Relaxed point defects in Fe13Ir3 (P4/mmm)

Each is one defect in a periodic cell, named by the atoms that it adds and removes. Nearby atoms may have rearranged, and its site needn't be the most stable one. Unless it was free, the lattice is the bulk crystal's, which may come from another functional.

One interstitial H atom (Fe26HIr6, net moment 77.5 μB), relaxed in r2SCAN with the lattice free:
33
Lattice="0 0 11.6656 5.8666 0.0051 17.4985 0.0051 5.8623 17.4985" pbc="T T T"
Fe 1.479 1.447 10.233
Fe 0.085 0.023 11.68
Fe 0.023 2.929 11.68
Fe 1.479 1.447 13.126
Fe 0.023 2.925 14.593
Fe 1.465 1.448 16.07
Fe 2.89 0.017 17.512
Fe 0.023 2.917 17.512
Fe 1.465 1.448 18.955
Fe 4.44 1.457 18.958
Fe 1.48 4.408 18.955
Fe 0.023 2.925 20.432
Ir 2.955 2.923 20.424
Ir 0.03 5.858 20.432
Fe 4.438 1.444 21.904
Fe 1.472 4.407 21.903
Ir 2.948 2.919 23.345
Fe 0.021 5.856 23.345
Fe 4.438 1.444 24.786
Fe 1.472 4.407 24.788
Ir 2.955 2.923 26.266
Ir 0.03 5.858 26.258
Fe 4.44 1.457 27.733
Fe 1.48 4.408 27.735
Fe 4.44 4.41 27.739
Ir 2.954 2.929 29.178
Fe 2.966 5.859 29.178
Fe 4.44 4.41 30.617
Fe 2.963 5.857 32.095
Fe 4.441 4.383 33.527
H 4.446 5.238 35.011
Fe 4.441 4.383 36.495
Fe 2.963 5.857 37.927
